Relaxed crystal structures

Cr2TiO5 (Cmcm), relaxed in r2SCAN:
{"group": "Cmcm", "cell": {"a": 3.824, "b": 9.527, "c": 9.646}, "sites": [["Cr", "8f", 0, 0.1431, 0.0583], ["Ti", "4c", 0, 0.8093, 0.25], ["O", "4c", 0, 0.243, 0.25], ["O", "8f", 0, 0.0498, 0.62], ["O", "8f", 0, 0.3143, 0.5682]]}

PdCr2O6 (Pnnm), relaxed in r2SCAN:
{"group": "Pnnm", "cell": {"a": 4.487, "b": 5.073, "c": 8.097}, "sites": [["Pd", "2a", 0, 0, 0], ["Cr", "4f", 0, 0.5, 0.1884], ["O", "4g", 0.1992, 0.3458, 0], ["O", "8h", 0.2392, 0.8249, 0.1758]]}

CrO2 (Pnma), relaxed in r2SCAN:
{"group": "Pnma", "cell": {"a": 9.154, "b": 2.91, "c": 4.656}, "sites": [["Cr", "4c", 0.1386, 0.25, -0.0232], ["O", "4c", 0.2763, 0.25, 0.6855], ["O", "4c", 0.464, 0.25, 0.3013]]}
